Relaxed surfaces of Sr5La5CuNi4O20 (P1)

Miller indices refer to the conventional cell with roughly a = 6.9 Å, b = 8.6 Å, c = 8.7 Å, alpha = 89.9°, beta = 67.7°, gamma = 82.7°. A slab's termination, or an adsorbate's site, needn't be the most stable one. Unless it was free, the lattice is the bulk crystal's, which may come from another functional.

A (113) slab (4 Cu, 20 La, 16 Ni, 80 O and 20 Sr atoms, net moment 8.1 μB), relaxed in r2SCAN with the first 60 atoms held:
140
Lattice="10.2116 0 0 -1.1373 16.4061 0 0 0 26.5202" pbc="T T F"
O 5.76 3.107 11.835
Sr 4.259 1.143 11.904
Ni 1.001 1.343 11.908
Sr 8.031 1.627 11.919
O 2.157 3.009 11.904
La -0.088 4.372 11.894
Ni 6.927 4.649 11.904
Sr 3.714 4.913 11.911
O 1.355 6.305 11.904
La 5.799 7.64 11.898
Ni 2.583 7.897 11.908
Sr 9.62 8.182 11.894
O 3.788 9.505 11.904
La 1.485 10.933 11.926
Cu 8.494 11.183 11.909
Sr 5.301 11.464 11.9
O -0.404 12.892 11.854
O 2.892 12.886 11.918
La 7.394 14.204 11.93
Ni 4.189 14.459 11.913
La 1.036 14.806 11.908
O 5.482 16.008 11.928
O 8.909 16.061 11.915
O 8.117 6.215 11.959
O 7.23 9.523 11.965
O 8.016 3.89 13.234
O 5.898 5.482 13.234
O 3.707 7.148 13.25
O 1.572 8.761 13.241
O 2.141 0.579 13.27
O -0.064 2.234 13.278
O -0.577 10.391 13.286
O 7.438 12.057 13.277
O 5.274 13.671 13.264
O 3.148 15.355 13.274
O 0.875 14.586 14.542
O 7.819 1.378 14.611
La 2.052 2.714 14.605
Ni 9.047 2.97 14.615
Sr 5.873 3.256 14.6
O 0.041 4.579 14.611
La 7.948 6.006 14.633
Cu 4.746 6.256 14.616
Sr 1.553 6.537 14.606
O 6.06 7.965 14.561
O 9.356 7.959 14.625
La 3.646 9.277 14.637
Ni 0.441 9.532 14.62
La 7.5 9.88 14.615
O 1.734 11.082 14.635
O 5.161 11.135 14.622
Sr -0.626 12.622 14.611
Ni 6.327 12.823 14.615
Sr 3.146 13.106 14.626
O 7.484 14.489 14.611
La 5.239 15.851 14.601
Ni 2.042 16.128 14.611
Sr 9.041 16.392 14.618
O 4.369 1.288 14.666
O 3.483 4.596 14.672
O 1.941 0.806 8.028
O -0.53 10.425 7.999
O 7.479 12.119 8.009
O 3.544 7.355 8.093
O 3.447 15.255 8.051
Sr 7.474 9.865 9.033
Cu 1.987 16.044 9.042
La -0.687 12.484 9.085
O 7.742 1.619 9.179
O 3.663 4.694 9.194
Ni 4.657 6.415 9.202
Sr 1.567 6.468 9.221
Ni 0.429 9.583 9.239
Ni 6.39 12.804 9.237
Sr 3.071 13.103 9.216
Sr -1.103 16.216 9.205
La 2.196 2.64 9.256
Ni 9.074 2.98 9.33
O 0.127 4.408 9.276
Sr 8.053 6.259 9.347
O 5.896 7.897 9.32
O 9.558 8.007 9.258
La 3.727 9.364 9.255
O 1.714 11.047 9.344
O 5.154 11.27 9.252
O 0.765 14.443 9.322
O 7.415 14.448 9.342
La 5.164 15.915 9.283
La 5.831 3.301 9.368
O 4.511 1.58 9.452
O 5.886 5.521 10.362
O 1.64 8.716 10.416
O 5.212 13.701 10.42
O -0.004 2.034 10.456
O 8 3.994 10.465
O 2.117 0.543 10.613
O -0.576 10.418 10.611
O 7.455 12.071 10.595
O 3.141 15.333 10.638
O 3.725 7.101 10.703
O -0.614 10.47 15.821
O 2.162 0.562 15.932
O -0.042 2.219 15.88
O 5.895 5.451 15.865
O 3.097 15.386 15.886
O 8.05 3.811 16.118
O 3.787 7.1 16.08
O 1.392 8.785 16.084
O 5.262 13.616 16.076
O 7.404 12.043 16.193
O 2.25 3.105 17.091
La 7.471 14.315 17.102
O 8.11 6.13 17.246
Ni 2.573 7.912 17.226
O 7.4 9.643 17.214
Sr 5.199 11.357 17.174
O 5.507 15.897 17.182
O 8.784 16.074 17.173
Sr 8.048 1.549 17.286
O 5.655 3.083 17.251
La -0.027 4.354 17.287
Ni 6.813 4.667 17.318
La 3.8 4.832 17.252
Sr 5.974 7.638 17.319
Sr 9.515 8.155 17.344
O 3.637 9.512 17.255
La 1.459 11.08 17.26
Ni 8.642 11.126 17.305
O -0.527 12.759 17.276
O 3.035 12.847 17.296
La 4.182 1.018 17.4
O 1.529 6.332 17.383
Ni 4.216 14.428 17.362
Sr 0.998 14.805 17.44
Cu 0.987 1.424 17.451
O -0.352 10.302 18.429
O 2.275 0.616 18.532
O 9.945 2.513 18.474
O 5.643 5.522 18.457
O 3.282 15.255 18.547

A (13-1) slab (5 Cu, 25 La, 20 Ni, 100 O and 25 Sr atoms, net moment 12 μB), relaxed in r2SCAN with the first 60 atoms held:
175
Lattice="12.7726 0 0 2.5656 14.3067 0 0 0 27.3703" pbc="T T F"
O 7.166 3.746 11.531
O 4.891 5.201 11.519
O 2.562 6.632 11.515
O 13.071 8.065 11.494
O 10.77 9.516 11.539
O 8.43 10.924 11.549
O 6.124 12.355 11.493
O 3.859 13.763 11.516
O 11.781 0.884 11.562
O 9.432 2.333 11.555
O 2.371 3.856 11.943
O 10.677 6.828 11.898
O 7.134 1.063 11.993
O 6.078 9.684 11.977
Sr 4.882 2.669 12.069
La 13.091 5.595 12.103
La 8.519 8.434 12.105
La 3.887 11.306 12.098
O 14.241 12.479 12.081
La 12.098 14.162 12.091
Ni 8.043 2.618 12.783
Cu 3.469 5.504 12.798
Ni 11.647 8.369 12.792
Ni 7.055 11.238 12.797
Ni 15.227 14.083 12.806
Sr 11.178 2.543 13.486
La 6.56 5.342 13.452
Sr 2.001 8.256 13.473
Sr 10.171 11.129 13.482
Sr 5.588 13.973 13.48
O 0.901 1.382 13.55
O 8.924 4.155 13.564
O 4.53 7.094 13.635
O 8.032 12.805 13.591
O 12.629 9.924 13.7
O 8.863 1.418 13.975
O 6.598 2.826 13.998
O 4.313 4.254 14.044
O 1.964 5.702 14.036
O 12.47 7.116 14.013
O 10.195 8.571 14.001
O 7.866 10.002 13.997
O 5.602 11.434 13.976
O 3.301 12.886 14.021
O 13.734 14.294 14.031
O 7.675 7.226 14.425
O 3.208 10.198 14.379
O 12.438 4.433 14.475
O 11.382 13.054 14.459
La 6.626 0.369 14.579
O 4.207 1.542 14.562
La 2.064 3.225 14.573
Sr 10.186 6.039 14.551
La 5.623 8.965 14.584
La 13.823 11.804 14.587
Ni 9.794 0.301 15.279
Ni 5.193 3.146 15.288
Ni 13.347 5.988 15.265
Cu 8.773 8.874 15.28
Ni 4.178 11.738 15.273
Ni 1.166 1.685 8.131
Ni 9.275 4.695 8.15
Ni 4.68 7.492 8.233
Ni 12.843 10.31 8.185
O 7.063 0.381 8.31
Cu 8.274 13.465 8.256
O 10.296 6.131 8.55
O 13.641 11.886 8.51
Sr 4.05 1.473 8.639
O 2.05 3.218 8.637
O 5.615 9.001 8.581
O 1.81 0.149 8.738
Sr 12.283 4.305 8.713
Sr 7.648 7.147 8.715
Sr 3.09 10.034 8.678
La 11.246 12.897 8.701
O 7.609 4.54 8.778
O 5.339 5.943 8.847
O 13.527 8.798 8.837
O 11.131 10.272 8.777
O 3.003 7.39 8.87
O 6.615 13.068 8.895
O 12.37 1.802 9.01
O 9.96 3.221 8.974
O 8.995 11.871 9.063
La 7.769 2.206 9.617
O 5.245 3.225 9.635
La 6.796 10.782 9.632
Sr 14.902 13.595 9.599
O 9.765 0.359 9.676
La 3.194 5.007 9.68
O 13.454 6.132 9.71
La 11.331 7.913 9.658
O 8.787 8.97 9.712
O 4.287 11.825 9.701
Cu 10.872 2.04 10.232
Ni 6.267 4.876 10.199
Ni 1.689 7.762 10.222
Ni 9.867 10.636 10.223
Ni 5.237 13.461 10.18
O 3.57 0.767 10.91
O 2.705 9.4 10.99
O 10.983 12.316 10.973
La 1.196 1.944 11.112
O 11.986 3.697 11.113
Sr 9.454 4.83 11.136
O 7.313 6.54 11.072
Sr 4.846 7.727 11.156
Sr 13.039 10.571 11.169
Sr 8.401 13.423 11.169
O 6.153 4.69 15.928
La 11.839 8.681 15.932
Sr 0.143 0.228 15.954
O 10.733 1.811 16
Sr 8.324 3.042 15.985
Sr 3.704 5.922 15.978
O 1.456 7.506 15.984
O 9.788 10.465 16.022
Sr 7.331 11.614 15.968
O 5.136 13.238 16.075
O 8.305 0.484 16.412
O 6.047 1.938 16.446
O 1.427 4.751 16.443
O 11.89 6.163 16.438
O 4.988 10.503 16.44
O 3.72 3.351 16.461
O 9.609 7.629 16.514
O 7.239 9.066 16.493
O 2.698 11.99 16.481
O 13.183 13.364 16.468
O 12.938 10.491 16.889
O 8.51 13.592 16.917
O 1.412 2.118 16.99
O 4.894 7.855 17.024
La 3.813 0.865 17.138
O 9.536 4.962 17.065
Sr 2.677 9.449 17.083
La 11.907 3.721 17.203
La 7.364 6.572 17.24
La 10.925 12.292 17.17
Ni 6.951 0.827 17.788
Ni 2.381 3.723 17.791
Ni 10.551 6.569 17.799
Ni 5.909 9.435 17.793
Cu 14.165 12.415 17.841
O 7.908 2.303 18.438
O 3.324 5.252 18.428
O 11.562 8.08 18.356
O 6.832 10.988 18.404
La 4.4 12.09 18.396
O 15.262 14.081 18.435
Sr 9.97 0.687 18.494
Sr 5.474 3.497 18.498
Sr 13.606 6.344 18.479
Sr 8.984 9.234 18.5
O 5.533 1.032 18.878
O 3.169 2.535 18.907
O 0.965 3.844 18.917
O 11.333 5.411 18.938
O 6.639 8.239 18.942
O 4.524 9.716 18.939
O 12.733 12.486 18.949
O 10.273 13.923 18.882
O 6.996 5.188 19.032
O 9.192 6.787 18.955
O 2.13 11.172 18.956
O 10.999 2.709 19.065
O 10.547 10.921 19.076
O 5.431 14.018 19.091
O 2.2 8.141 19.192
La 4.283 7.416 19.346
La 12.695 10.12 19.266
La 1.11 1.477 19.356
La 9.178 4.358 19.384
Sr 8.068 12.991 19.38

A (-121) slab (4 Cu, 20 La, 16 Ni, 80 O and 20 Sr atoms, net moment 12.4 μB), relaxed in r2SCAN with the first 55 atoms held:
140
Lattice="12.7658 0 0 -1.5919 12.673 0 0 0 26.9822" pbc="T T F"
La 9.848 2.503 11.809
Sr 1.265 10.154 11.85
Sr 7.003 5.078 11.856
Sr 4.144 7.608 11.866
Sr 11.171 12.669 11.863
O -0.471 8.194 12.037
O 9.469 10.696 12.045
O 8.15 0.608 12.059
Ni 6.753 1.895 12.104
O 5.254 3.142 12.066
Ni 3.887 4.435 12.11
O 2.441 5.639 12.053
Ni 1.022 6.966 12.092
Ni 10.893 9.475 12.078
Cu 8.039 12.033 12.099
La 3.616 1.208 12.317
La 0.733 3.776 12.313
Sr 10.603 6.252 12.271
La 7.773 8.825 12.328
La 4.896 11.383 12.305
O 7.823 3.02 13.445
O 0.143 5.968 13.428
O 10.01 8.48 13.434
O -0.918 10.482 13.426
O 10.628 0.555 13.489
O 5.873 0.901 13.479
O 1.177 1.415 13.516
O 2.958 3.38 13.466
O 11.03 3.776 13.459
O 4.85 5.54 13.486
O 1.939 8.101 13.516
O 7.129 11.005 13.461
O 2.543 11.508 13.47
O 8.12 6.435 13.577
O 5.325 8.976 13.556
La -0.495 8.152 14.612
Sr 8.158 0.585 14.669
Sr 5.278 3.131 14.653
Sr 2.419 5.646 14.666
Sr 9.425 10.728 14.66
O 3.543 1.171 14.841
O 0.717 3.673 14.848
Ni 2.142 2.452 14.881
Cu 12.053 5.01 14.902
O 10.572 6.258 14.862
Ni 9.175 7.545 14.907
O 7.676 8.792 14.869
Ni 6.31 10.085 14.913
O 4.863 11.289 14.856
Ni 3.444 12.616 14.895
La 11.787 1.802 15.131
La 8.91 4.36 15.108
La 6.038 6.858 15.12
La 3.155 9.426 15.116
Sr 0.259 11.902 15.075
O 6.368 7.275 7.949
O 1.665 7.76 8.315
O 5.244 11.539 8.281
O 4.043 1.672 8.427
O 8.192 9.457 8.376
O 1.145 4.186 8.459
O 10.968 6.728 8.455
Sr 8.647 7.107 8.897
La 5.888 9.51 8.884
Sr 1.765 1.998 9.016
O 9.915 2.561 9.047
Sr 11.63 4.539 8.982
Sr 3.049 12.07 8.974
O 0.006 0.04 9.062
O 7.09 4.913 9.086
O 1.262 10.266 9.122
Cu 5.658 6.41 9.296
O 4.142 7.747 9.305
Ni 11.419 1.378 9.411
Ni 8.522 3.824 9.443
La 2.346 5.741 9.426
La -0.433 8.087 9.442
Ni 2.617 8.89 9.364
Sr 8.099 0.441 9.478
Ni -0.089 11.532 9.501
La 5.222 3.055 9.564
La 9.407 10.712 9.58
O 10.4 0.275 10.533
O 7.516 2.659 10.47
O 4.679 5.309 10.455
O -1.098 10.329 10.53
O 3.675 10.073 10.605
O 0.139 5.905 10.749
O 12.259 2.449 10.799
O 2.928 3.277 10.847
O 9.468 4.767 10.759
O 6.655 7.462 10.826
O 1.894 7.985 10.82
O 9.872 8.464 10.794
O 7.013 10.813 10.768
O 0.792 12.636 10.777
O 5.724 0.761 10.855
O 3.743 7.101 15.995
O 0.768 9.396 16.049
O 10.173 8.619 16.13
O 5.948 1.044 16.21
O 9.36 2.077 16.151
O 3.102 3.533 16.238
O 6.524 4.537 16.159
O 7.25 11.139 16.168
O 10.636 12.192 16.217
O 0.326 6.147 16.318
O 1.337 1.613 16.401
O 11.19 4.088 16.389
O 8.393 6.669 16.38
O 5.477 9.07 16.412
O 2.643 11.676 16.359
La 3.72 1.306 17.327
Sr 0.709 3.819 17.315
Sr 10.657 6.357 17.429
Sr 7.775 8.89 17.415
Sr 4.949 11.311 17.396
Ni 7.43 5.541 17.512
Ni 0.4 0.488 17.628
O 11.855 1.924 17.629
Ni 4.416 7.908 17.589
Ni 10.255 2.999 17.653
O 3.168 9.456 17.653
Cu 1.729 10.774 17.74
O 0.445 12.149 17.653
O 8.869 4.356 17.795
O 6.05 6.823 17.806
Sr 4.468 4.894 17.859
La 1.292 7.818 18.025
La 7.33 2.214 18.087
La 11.319 10.098 18.223
La 8.562 12.541 18.218
O 5.054 2.661 18.55
O 7.829 0.13 18.584
O 9.071 10.348 18.648
O 3.381 6.871 18.674
O -0.901 7.865 18.684
O 9.569 2.132 19.021
O 0.857 9.893 19.002
O 10.869 12.368 19.008

A (01-1) slab (2 Cu, 10 La, 8 Ni, 40 O and 10 Sr atoms, net moment 4 μB), relaxed in r2SCAN with the first 28 atoms held:
70
Lattice="6.7561 0 0 2.3935 11.2937 0 0 0 27.1989" pbc="T T F"
Ni 7.556 6.782 11.381
Sr 4.579 1.753 11.717
O 2.544 7.515 11.787
O 1.282 5.057 11.949
O 5.906 10.675 11.949
O 6.848 2.628 12.175
Sr 4.837 8.331 12.227
Ni 1.935 3.324 12.572
O 3.775 4.041 12.948
La 7.995 9.539 12.888
O 2.395 1.569 13.149
O 6.971 7.19 13.141
La 5.981 4.886 13.435
O 3.412 10.419 13.383
Cu 5.41 11.137 13.763
O 4.95 0.532 14.139
Sr 2.398 6.081 14.084
O 1.325 3.737 14.303
O 5.906 9.343 14.364
La 0.333 1.417 14.624
O 4.661 6.892 14.644
Ni 6.502 7.656 14.958
Sr 3.484 2.617 15.27
O 8.37 8.407 15.277
O 7.016 5.917 15.535
O 2.388 0.261 15.571
O 5.733 3.529 15.669
La 3.822 9.217 15.791
Cu 2.641 5.68 8.095
O 2.073 3.964 8.206
O 3.833 7.045 8.201
Sr 5.552 0.825 8.375
O 7.15 9.728 8.401
La 5.903 7.75 8.781
O 0.992 1.742 8.988
Ni 2.841 2.463 9.039
O 4.73 3.116 9.31
O 8 6.312 9.357
Sr 2.414 8.665 9.447
O 3.487 0.779 9.606
La 7.02 3.951 9.833
O 4.68 9.491 9.909
Ni 6.479 10.273 10.17
O 8.329 10.969 10.621
Sr 3.505 5.199 10.687
O 2.409 2.957 10.833
O 7.013 8.493 10.826
O 5.754 6.07 10.948
La 1.455 0.491 11.004
Ni 7.579 4.2 16.138
Sr 6.93 10.493 16.467
O 2.597 4.81 16.568
O 5.87 8.102 16.647
O 1.25 2.368 16.681
O 2.503 11.196 16.938
Ni 1.863 0.702 17.348
La 4.94 5.748 17.32
O 3.557 1.502 17.628
Sr 8.093 7.001 17.647
O 7.101 4.567 17.877
O 4.782 10.278 17.927
Sr 5.832 2.348 18.06
O 3.627 8.037 18.175
Ni 5.6 8.617 18.477
La 2.347 3.292 18.701
O 7.404 9.3 18.686
O 4.344 4.093 18.849
O 6.056 7 19.015
O 1.075 1.145 19.13
La 2.746 10.114 19.104

A (122) slab (4 Cu, 20 La, 16 Ni, 80 O and 20 Sr atoms, net moment 10 μB), relaxed in r2SCAN with the first 51 atoms held:
140
Lattice="12.1149 0 0 -3.623 12.4238 0 0 0 27.5369" pbc="T T F"
Sr 3.635 10.12 11.702
O -2.439 10.304 11.676
O -0.618 2.138 11.88
O 5.485 2.18 11.865
Ni 9.685 8.305 11.882
La 3.631 6.691 12.041
O 9.673 6.303 12.067
O 3.664 4.303 12.232
La 9.695 3.902 12.303
Cu 3.627 2.162 12.487
O 7.902 8.44 12.47
O 1.821 8.459 12.489
O 3.6 0.09 12.739
Sr 9.677 0.469 12.661
La 0.006 10.155 12.91
O 7.855 2.309 13.042
O 6.139 10.443 12.954
O 1.791 2.279 13.089
Ni 6.063 8.432 13.097
O 5.987 6.402 13.264
Sr -0.011 6.739 13.253
O -0.088 4.288 13.448
La 6.037 4.01 13.533
Ni -0.013 2.276 13.688
O -1.823 8.564 13.668
O 4.228 8.576 13.691
Sr 6.06 0.578 13.846
O 0.066 0.241 13.936
La 8.477 10.278 14.146
O 2.4 10.543 14.143
O 4.253 2.402 14.324
O 10.25 2.401 14.284
Ni 2.425 8.581 14.286
O 2.458 6.651 14.415
Sr 8.481 6.843 14.452
Sr 2.419 4.196 14.715
O 8.461 4.38 14.689
Ni 8.47 2.381 14.895
O 6.658 8.638 14.893
O 0.647 8.681 14.878
O 8.457 0.379 15.08
La 2.415 0.767 15.054
O -1.175 10.803 15.245
La 4.857 10.402 15.316
O 0.605 2.535 15.502
O 6.686 2.516 15.483
Cu -1.211 8.662 15.5
Sr 4.839 6.969 15.674
O -1.239 6.59 15.752
La -1.21 4.231 15.923
O 4.924 4.52 15.967
Sr 12.094 0.029 8.076
O 8.804 9.828 8.146
O 2.721 11.827 8.236
O 10.081 1.623 8.259
O 4.094 1.992 8.342
O 8.861 6.221 8.321
Ni 8.381 7.976 8.348
La 2.492 9.765 8.338
Sr 2.367 6.139 8.672
O 0.517 8.126 8.653
Sr 8.773 3.696 8.755
Ni 2.412 1.931 8.918
O 2.401 3.836 8.948
O 6.659 8.03 8.883
La 8.367 0.182 9.148
O -1.301 12.248 9.052
O 4.801 10.085 9.304
Cu 4.872 8.044 9.408
La -1.228 9.92 9.361
O 0.594 1.843 9.473
O 6.792 2.114 9.452
O 4.697 6.059 9.698
Sr -1.186 6.413 9.728
La 4.773 3.623 9.865
Sr 4.839 0.316 10.01
Ni 10.868 1.952 10.017
O 3.043 8.144 9.993
O 10.835 4.027 10.082
O 9.149 8.215 10.095
O 7.194 12.198 10.228
O 1.181 10.248 10.359
La 7.192 9.892 10.493
Ni 1.174 8.21 10.583
O 2.996 2.02 10.719
O 9.086 2.072 10.722
O 1.241 6.16 10.846
Sr 7.235 6.476 10.837
La 1.128 3.728 11.073
O 7.291 4.07 11.147
Ni 7.274 2.141 11.238
O -0.644 8.356 11.288
O 7.312 0.186 11.364
O 5.473 8.296 11.384
Sr 1.21 0.355 11.464
O 3.052 8.816 16.075
O 9.072 8.777 16.14
Ni 4.854 2.485 16.161
O 4.773 0.484 16.297
Sr 10.936 0.803 16.319
O 7.186 10.717 16.513
O 9.047 2.621 16.595
La 1.233 10.53 16.561
O 3 2.669 16.68
Ni 7.266 8.771 16.748
Sr 1.234 7.089 16.909
O 7.327 6.785 16.96
La 7.394 4.393 17.134
O 1.136 4.589 17.148
O 5.385 8.878 17.234
Ni 1.218 2.652 17.338
O -0.581 8.886 17.277
O 1.303 0.726 17.359
Sr 7.251 0.895 17.438
O 3.731 10.855 17.573
Sr -2.417 10.665 17.787
O -0.63 2.74 17.904
Ni 3.609 8.942 17.947
O 3.661 6.934 18.004
La 9.833 7.295 18.135
O 5.278 2.523 18.196
La 3.65 4.547 18.154
O 9.725 4.783 18.206
O 1.776 8.969 18.393
O 9.605 0.585 18.508
Cu 9.657 2.543 18.547
O 7.745 9.002 18.54
Sr 3.393 0.994 18.631
O -0.026 11.057 18.689
La 5.899 10.766 18.791
O -0.165 6.595 18.977
Ni 0.045 9.279 19.03
O 7.874 2.676 19.105
O 1.955 3.069 19.125
Sr 5.872 7.329 19.157
La -0.076 4.494 19.33
O 5.724 4.983 19.319
Ni 6.287 3.292 19.588
O -1.627 9.113 19.579
O 4.419 9.214 19.598
